Relaxed structures: amorphous Ta51Mg25Hf24 oxide

A learned potential made each cell by melting and quenching, and DFT then relaxed it at 0 K.

A cell of the glass, with its volume free (Hf8Mg8O64Ta16), relaxed in r2SCAN+rVV10:
96
Lattice="10.6871 0 0 0 10.6871 0 0 0 10.6871" pbc="T T T"
Ta 3.941 4.903 0.028
Ta 5.578 1.92 0.092
O 5.619 9.323 0.141
O 7.597 4.468 0.453
O 3.173 9.144 0.493
O 10.127 3.47 0.717
O 9.536 6.364 1.044
O 4.77 3.436 1.143
O 0.358 10.215 1.22
Hf 9.769 8.395 1.349
O 7.554 7.734 1.418
O 4.585 0.937 1.468
O 7.181 1.779 1.505
O 3.267 5.681 1.485
O 1.628 2.511 1.784
Ta 4.531 9.656 1.77
Ta 7.96 5.562 1.943
O 0.824 5.097 2.446
Ta 10.677 3.265 2.634
O 6.233 5.872 2.552
O 4.79 7.999 2.614
Mg 3.61 2.669 2.736
Ta 7.843 0.613 2.825
O 9.65 1.56 2.812
O 8.971 9.74 2.793
O 6.348 9.98 2.758
O 0.346 8.092 2.942
O 2.972 10.012 2.928
Mg 4.313 6.061 3.045
O 8.959 4.32 3.086
Mg 0.155 10.58 3.169
Ta 1 6.48 3.626
Hf 6.605 7.928 3.623
O 8.274 6.695 3.76
O 4.245 4.2 4.021
O 2.75 6.696 4.185
O 0.84 3.106 4.26
O 7.386 1.283 4.478
O 3.299 1.611 4.482
Ta 2.977 10.377 4.771
O 1.05 0.351 4.888
O 5.323 6.657 4.925
O 6.991 4.308 4.997
O 10.6 5.876 4.994
Ta 8.722 5.375 5.169
O 4.541 9.308 5.152
O 7.2 8.773 5.317
Ta 5.115 4.802 5.565
O 2.043 8.938 5.729
Hf 1.698 2.226 5.813
Hf 7.248 2.425 6.036
O 8.994 3.609 6.144
Hf 3.443 7.448 6.084
O 5.342 2.98 6.47
O 8.414 6.47 6.528
O 3.662 5.401 6.608
O 0.729 3.842 6.676
Hf 5.98 9.339 6.709
O 3.125 0.441 6.778
O 5.936 0.676 6.892
Mg 0.836 10.066 6.971
O 1.746 6.851 7.131
O 0.418 1.403 7.185
O 2.986 2.912 7.33
O 8.472 1.554 7.357
O 6.23 5.197 7.392
O 4.679 8.099 7.483
Ta 4.335 1.627 7.597
Ta 10.064 2.961 7.718
Mg 2.179 4.651 7.837
O 9.787 9.525 7.793
Mg 8.93 7.725 7.877
O 7.203 9.207 8.437
O 1.688 9.144 8.657
Hf 8.673 0.157 8.79
O 10.297 6.542 8.766
O 8.513 3.982 8.85
Ta 1.318 7.231 8.9
O 0.448 3.937 9.074
Ta 6.783 4.986 9.087
O 4.498 1.098 9.401
O 7.735 6.757 9.354
O 9.918 1.615 9.542
O 5.585 3.47 9.451
O 2.593 5.981 9.506
O 7.165 1.298 9.821
O 1.858 0.842 9.871
O 2.805 3.518 10.022
Mg 9.809 5.143 10.112
O 5.427 6.025 10.144
Ta 7.072 8.33 10.274
Hf 1.123 2.57 10.467
O 8.64 9.424 10.513
Ta 1.604 9.815 10.523
Mg 8.488 2.645 10.641
O 0.612 8.059 10.66

A cell of the glass, with its volume free (Hf8Mg8O69Ta18), relaxed in r2SCAN+rVV10:
103
Lattice="10.9257 0 0 0 10.9257 0 0 0 10.9257" pbc="T T T"
Ta 0.18 0.928 0.076
Mg 1.169 4.438 0.149
Ta 6.274 6.374 0.435
O 8.236 6.408 0.379
O 6.286 8.321 0.402
Ta 6.076 2.87 0.488
O 3.735 9.389 0.518
Mg 7.908 9.386 0.865
O 0.473 2.572 1.08
O 9.677 8.497 1.099
O 9.444 0.222 1.311
O 6.409 4.541 1.296
O 4.681 1.9 1.352
O 0.984 10.514 1.434
O 4.642 6.36 1.507
O 2.297 7.695 1.627
Hf 9.9 6.416 1.742
O 3.107 3.89 1.897
O 0.911 5.262 2.07
O 6.772 10.526 2.123
O 7.148 2.364 2.2
Ta 2.949 5.785 2.202
Ta 3.282 9.303 2.416
Ta 10.484 9.639 2.381
O 9.326 4.618 2.498
Ta 8.173 0.928 2.727
O 3.473 0.182 2.786
Ta 3.369 2.156 2.808
Hf 0.032 3.44 2.937
O 8.386 7.079 3.026
O 0.104 7.798 3.022
O 4.871 8.662 3.016
Mg 7.483 4.109 3.142
O 9.64 1.971 3.259
O 1.596 2.058 3.439
O 8.822 9.893 3.394
O 3.239 5.822 3.954
Hf 6.169 9.858 3.974
O 2.438 8.746 4.174
O 0.168 10.074 4.301
O 4.279 2.539 4.356
O 6.718 5.542 4.37
O 7.294 0.593 4.476
Ta 8.102 6.841 4.83
O 0.292 3.717 4.916
Ta 0.691 8.105 4.891
O 7.241 3.228 4.983
O 7.079 8.521 5.145
Mg 0.68 1.067 5.179
O 2.549 0.338 5.44
O 9.278 5.472 5.433
O 9.726 8.023 5.367
O 4.856 10.337 5.428
O 1.139 6.39 5.478
Hf 9.141 10.054 5.499
O 9.606 1.018 5.644
Mg 3.188 5.799 5.94
Hf 4.081 1.513 6.116
Ta 3.194 9.487 6.129
Ta 6.556 4.619 6.187
Hf 7.699 1.68 6.304
O 4.015 7.734 6.337
Ta 0.002 4.929 6.358
O 4.757 4.64 6.51
O 1.276 8.969 6.53
O 7.1 6.392 6.712
O 7.659 10.439 6.787
O 5.837 1.489 6.862
Mg 5.907 7.957 6.904
O 1.772 4.521 7.131
O 0.778 1.051 7.302
O 9.974 9.775 7.414
O 7.542 3.495 7.465
O 10.264 3.548 7.521
O 3.174 2.204 7.7
O 3.045 10.17 7.831
O 10.459 6.256 7.868
Hf 1.275 2.788 8.198
O 8.479 1.242 8.262
Hf 0.878 10.245 8.282
O 6.401 9.127 8.365
Ta 8.351 10.095 8.579
Ta 8.802 3.002 8.983
O 8.766 8.243 9.181
O 8.563 4.9 9.261
Ta 9.488 6.509 9.431
O 4.177 8.135 9.364
Mg 3.59 1.77 9.638
Mg 3.855 4.756 9.571
O 1.315 8.611 9.613
O 10.516 2.477 9.72
O 10.192 10.702 9.719
O 4.851 0.341 9.841
O 2.275 3.467 9.803
O 5.606 5.863 9.784
O 1.693 0.758 9.886
O 4.987 3.234 9.97
Ta 5.464 9.581 9.972
O 7.372 10.415 10.23
O 7.721 2.524 10.478
Ta 2.726 7.885 10.519
O 2.642 5.97 10.625
O 10.754 6.026 10.762

A cell of the glass, with its volume free (Hf8Mg9O65Ta16), relaxed in r2SCAN+rVV10:
98
Lattice="10.5053 0 0 0 10.5053 0 0 0 10.5053" pbc="T T T"
Ta 3.772 5.062 0.071
O 8.136 7.199 0.275
O 6.893 9.932 0.318
Mg 2.706 1.81 0.356
O 6.089 4.027 0.446
Ta 2.141 8.558 0.429
O 9.279 9.443 0.556
O 1.501 10.432 0.603
O 1.963 4.483 0.735
O 9.103 3.832 0.822
O 5.233 6.519 0.999
O 2.829 6.831 1.345
Ta 8.185 0.396 1.414
O 4.703 1.343 1.356
Hf 9.701 7.572 1.446
O 7.161 2.039 1.518
O 3.98 4.397 2.001
O 10.349 5.771 1.981
O 3.349 9.229 1.987
O 9.927 0.745 2.306
O 0.844 8.689 2.286
O 2.435 1.422 2.384
Hf 5.627 3.319 2.422
Ta 4.512 7.589 2.396
Ta 1.105 0.041 2.602
Ta 9.235 4.291 2.731
Hf 2.016 5.249 2.71
Ta 4.156 0.421 2.917
O 0.647 3.714 2.876
O 7.249 4.524 2.859
O 8.661 7.946 3.153
O 5.394 9.384 3.182
O 7.662 10.492 3.271
O 6.129 7.151 3.562
O 3.47 6.816 3.732
O 4.842 1.813 3.927
O 9.219 2.873 3.98
O 0.788 6.654 4.142
O 8.881 5.621 4.226
Ta 7.122 8.826 4.21
O 2.659 10.182 4.198
O 5.376 4.222 4.309
O 2.486 4.18 4.404
O 0.499 0.916 4.48
Mg 8.935 0.992 4.474
Hf 0.858 3.037 4.814
Ta 6.776 5.436 4.754
Ta 9.692 7.277 4.915
O 9.037 9.218 5.15
Mg 2.271 7.399 5.151
Mg 4.03 3.187 5.28
O 7.562 7.282 5.505
O 6.417 9.627 5.843
Ta 1.668 0.045 5.877
O 0.961 8.754 5.9
O 2.269 2.037 6.04
O 7.882 1.392 6.068
O 5.327 6.078 6.14
O 7.532 4.544 6.175
O 10.483 3.825 6.311
O 9.87 6.587 6.684
O 2.173 6.457 6.825
O 5.011 1.812 6.88
Mg 6.152 7.832 6.856
Mg 9.535 9.461 6.99
O 0.235 0.478 7.138
O 3.623 4.028 7.096
O 3.083 10.503 7.107
Ta 6.611 0.846 7.233
Hf 9.124 4.687 7.435
O 4.232 7.944 7.37
Ta 3.912 5.851 7.475
Hf 3.245 2.217 7.989
O 8.298 10.392 8.279
Hf 0.846 6.98 8.37
O 5.695 9.971 8.399
O 9.159 2.896 8.501
Ta 3.86 9.374 8.536
O 6.942 7.602 8.598
O 9.698 8.323 8.567
Hf 10.129 1.286 8.875
O 10.448 5.319 8.879
O 1.96 8.804 8.922
O 6.644 1.903 9.003
O 4.995 5.591 9.035
O 7.708 4.754 9.064
O 2.663 6.047 9.197
O 1.31 2.254 9.301
O 3.69 0.763 9.402
Ta 8.063 8.763 9.511
O 3.709 3.323 9.723
Mg 6.624 6.115 10.03
Ta 7.634 3.178 10.112
Mg 5.523 0.698 10.165
Mg 0.362 4.112 10.291
O 4.03 8.637 10.265
O 8.936 1.461 10.471
O 0.663 7.416 10.499

A cell of the glass, with its volume free (Hf8Mg8O69Ta18), relaxed in r2SCAN+rVV10:
103
Lattice="10.8724 0 0 0 10.8724 0 0 0 10.8724" pbc="T T T"
O 2.917 2.376 0.077
O 4.779 0.69 0.365
Mg 4.885 9.621 0.373
Hf 10.062 1.039 0.459
O 3.16 6.328 0.48
Ta 7.459 8.016 0.642
O 0.014 10.194 1.064
Mg 1.355 6.405 1.249
O 8.248 1.457 1.361
O 9.631 4.664 1.411
Mg 7.813 3.467 1.51
O 5.897 7.497 1.526
Ta 1.963 9.836 1.453
Ta 4.089 2.131 1.578
Ta 4.736 5.897 1.629
O 9.004 8.01 1.61
O 3.98 4.101 1.672
O 2.603 0.723 1.975
O 1.148 8.132 1.976
O 3.734 9.11 2.004
O 10.828 1.996 2.074
O 6.42 4.891 2.074
O 6.198 10.113 2.318
O 5.969 2.107 2.436
O 1.219 5.088 2.628
Ta 7.285 0.637 2.819
Hf 10.342 8.854 2.905
O 4.017 6.26 3.229
O 8.885 10.354 3.164
O 1.145 10.227 3.341
O 3.003 2.571 3.353
Hf 10.322 4.675 3.37
Hf 1.119 1.439 3.545
O 8.367 3.78 3.457
Mg 2.925 4.592 3.491
O 9.964 6.688 3.686
Ta 4.513 9.541 3.74
O 4.599 0.49 4.009
Ta 6.641 4.444 4.023
O 4.946 3.703 4.434
O 0.656 3.3 4.494
O 6.666 6.18 4.552
O 7.514 1.132 4.746
O 5.971 8.932 4.688
O 3.138 8.951 4.848
O 0.159 8.61 4.905
O 10.758 0.614 5.06
Ta 3.97 2.078 5.124
Mg 8.999 10.592 5.202
O 2.451 0.884 5.301
O 8.614 8.618 5.404
Ta 9.924 7.124 5.614
Hf 1.375 10.081 5.624
O 10.224 5.049 5.661
O 7.218 3.703 5.803
O 1.985 5.826 5.767
Hf 6.829 7.67 5.912
O 2.877 3.346 6.014
Ta 1.164 4.2 6.128
O 5.301 1.628 6.38
O 8.373 6.482 6.524
Ta 7.251 1.961 6.551
Mg 3.079 7.363 6.561
O 5.073 7.133 6.958
O 8.168 0.148 7.101
Mg 8.649 4.645 7.106
O 0.047 7.343 7.25
O 2.521 9.217 7.282
O 8.833 2.649 7.404
O 0.414 10.566 7.434
O 0.762 3.233 7.72
O 6.974 8.472 7.916
Mg 10.003 1.153 7.999
O 6.757 5.272 8.118
O 6.357 2.584 8.385
O 2.921 6.387 8.369
O 2.941 0.936 8.597
Ta 5.825 7.094 8.744
O 5.922 0.077 8.805
O 9.692 5.475 8.764
Ta 1.797 10.131 8.769
Ta 7.632 10.192 8.848
O 3.581 3.551 8.85
Ta 10.362 7.445 9.073
O 9.099 8.76 9.261
Hf 4.706 1.586 9.422
Hf 1.652 2.492 9.42
O 0.963 8.517 9.448
Ta 6.522 4.069 9.547
O 8.832 0.575 9.623
O 0.635 0.714 9.679
Ta 3.143 5.22 9.689
O 4.92 8.223 9.815
O 1.359 4.58 10.132
O 5.157 5.509 10.066
O 7.438 6.822 10.106
O 10.584 2.795 10.311
O 8.169 3.965 10.412
Ta 10.13 4.651 10.455
O 2.696 9.916 10.573
O 7.049 9.653 10.726
O 5.511 2.997 10.781
O 10.751 6.515 10.769

A cell of the glass, with its volume free (Hf8Mg8O64Ta16), relaxed in r2SCAN+rVV10:
96
Lattice="10.5843 0 0 0 10.5843 0 0 0 10.5843" pbc="T T T"
Mg 1.722 5.895 0.087
Mg 3.997 0.817 0.282
O 0.56 9.426 0.297
O 2.162 3.965 0.37
O 10.233 4.929 0.377
Hf 7.532 6.611 0.363
O 7.981 2.616 0.519
O 8.924 0.048 0.593
O 3.632 9.444 0.557
O 5.939 0.914 0.933
O 2.324 1.396 1.126
O 6.913 8.484 1.206
O 4.351 3.107 1.324
Mg 6.316 3.417 1.304
Hf 0.436 0.528 1.462
O 10.359 2.606 1.471
O 6.477 5.402 1.671
O 4.404 7.454 1.687
O 1.268 6.621 1.822
O 8.907 6.913 1.85
Ta 2.587 3.03 2.119
Ta 10.223 5.729 2.198
Ta 3.213 8.953 2.454
O 1.599 9.798 2.573
Hf 5.058 5.973 2.921
O 1.041 4.243 2.984
O 3.344 4.95 2.952
Ta 6.669 9.046 3.003
O 8.95 4.31 3.11
O 4.577 10.015 3.103
O 9.736 0.788 3.151
O 1.302 1.818 3.253
O 6.437 3.119 3.302
Mg 5.348 1.387 3.373
Ta 10.071 2.671 3.447
O 6.903 0.211 3.684
O 3.537 2.285 3.8
O 2.962 7.508 3.808
O 8.254 8.617 3.788
Ta 1.955 5.919 3.998
O 5.784 7.582 3.963
O 0.084 6.384 4.097
Ta 7.481 4.116 4.549
Mg 8.694 10.473 4.577
O 8.602 2.425 4.749
O 7.877 5.963 4.809
O 5.556 5.007 4.861
Ta 1.967 1.769 5.12
Mg 9.279 7.451 5.144
O 0.358 3.045 5.213
O 2.202 10.521 5.176
O 10.155 9.27 5.444
O 2.463 5.334 5.663
Hf 6.262 6.817 5.925
Mg 4.143 4.277 6.257
O 3.149 2.522 6.373
O 8.288 0.636 6.546
O 7.984 3.849 6.515
O 4.412 7.198 6.451
O 7.329 8.395 6.479
O 5.098 10.437 6.537
O 0.538 1.162 6.617
Ta 0.914 9.768 6.585
O 1.921 8.177 6.682
Hf 9.416 2.317 6.787
O 9.583 6.503 6.925
O 5.521 3.023 7.166
Hf 3.819 8.905 7.333
Hf 6.895 10.073 7.423
O 6.367 5.586 7.511
Mg 2.465 6.339 7.483
Hf 4.243 1.395 7.675
O 2.735 10.566 7.766
Ta 6.831 3.953 8.198
O 3.473 4.671 8.157
O 10.446 9.559 8.206
O 10.213 3.867 8.311
Ta 9.834 5.814 8.549
O 8.267 2.392 8.712
O 6.056 1.006 8.798
O 5.202 9.103 8.818
O 1.026 6.194 8.882
O 3.124 7.703 8.886
O 7.865 9.911 9.188
O 3.673 2.132 9.424
O 8.145 5.04 9.478
O 9.158 7.408 9.749
O 6.036 6.927 9.787
Ta 9.65 9.271 9.834
O 0.029 1.548 9.865
O 5.785 3.873 9.86
Ta 3.819 4.056 9.882
Ta 9.703 3.081 10.176
Ta 4.448 7.83 10.2
Ta 7.327 0.949 10.298
O 3.731 5.909 10.514

A cell of the glass, with its volume free (Hf8Mg8O64Ta16), relaxed in r2SCAN+rVV10:
96
Lattice="10.667 0 0 0 10.667 0 0 0 10.667" pbc="T T T"
O 4.942 9.571 0.284
O 10.395 7.893 0.448
O 9.718 10.31 0.422
O 7.648 4.882 0.549
O 3.636 6.739 0.474
O 2.045 9.427 0.465
O 9.055 2.441 0.66
Ta 5.958 3.955 0.861
O 7.225 8.508 0.886
O 1.626 2.317 1.078
O 4.421 2.639 1.176
O 10.37 4.99 1.425
Mg 9.125 8.882 1.666
O 6.16 0.456 1.943
O 5.279 5.351 1.915
Ta 8.846 4.065 1.967
Ta 5.954 9.281 2.03
O 7.019 3.055 2.185
Ta 3.542 6.051 2.341
Ta 2.519 9.332 2.28
O 3.142 0.438 2.452
O 2.739 4.411 2.46
O 2.029 7.287 2.475
Ta 2.758 2.398 2.561
O 4.23 8.491 2.569
O 9.009 10.581 2.996
Mg 7.775 1.406 3.076
O 8.187 5.504 3.239
O 9.441 3.059 3.446
O 9.601 7.959 3.443
O 1.225 9.414 3.62
O 1.312 2.395 3.758
O 6.547 8.888 3.797
O 4.124 2.463 4.064
O 0.201 5.627 4.139
O 4.15 6.151 4.155
Mg 1.099 7.388 4.179
Hf 10.026 9.804 4.448
Ta 9.104 6.439 4.566
O 6.68 0.731 4.709
Ta 0.334 3.745 4.766
O 6.626 3.384 5.243
Ta 5.408 2.07 5.321
O 1.947 4.183 5.549
Ta 6.403 9.622 5.586
O 8.367 9.626 5.635
O 2.349 7.431 5.703
O 9.203 4.823 5.778
O 10.43 7.822 5.869
O 0.188 0.012 5.988
Ta 4.184 6.601 5.957
O 7.879 7.004 5.968
O 5.2 8.124 5.966
O 4.752 0.025 6.113
O 10.315 2.712 6.205
Mg 7.134 5.031 6.159
O 5.235 5.243 6.682
Mg 2.805 3.337 6.999
O 4.691 2.379 7.075
O 2.207 1.457 7.269
O 0.491 5.595 7.315
Hf 8.867 8.514 7.313
Ta 1.299 7.166 7.355
Hf 0.107 1.21 7.515
O 6.927 9.4 7.5
O 3.141 6.247 7.649
Ta 3.671 0.332 7.785
Hf 9.585 4.128 7.759
O 7.558 4.502 7.993
Mg 5.643 3.752 8.305
O 2.652 9.502 8.255
O 9.053 2.167 8.441
O 0.706 3.239 8.44
O 10.595 8.109 8.369
O 9.521 10.279 8.429
O 3.47 3.825 8.785
O 5.282 10.621 8.781
O 7.86 7.735 9.002
O 5.054 7.806 9.065
O 9.625 5.42 9.369
O 1.883 7.148 9.397
Ta 6.41 8.996 9.398
Ta 3.481 5.647 9.511
Mg 7.639 5.806 9.491
O 0.632 0.91 9.557
O 3.463 1.248 9.608
Hf 1.963 2.649 9.843
O 5.348 5.148 9.852
Hf 0.369 9.441 9.882
O 6.178 2.673 9.973
Mg 3.427 8.538 9.976
O 7.266 0.217 10.14
Ta 8.963 1.089 10.058
O 1.979 4.781 10.429
Hf 0.33 6.084 10.562
Hf 5.259 1.038 10.664
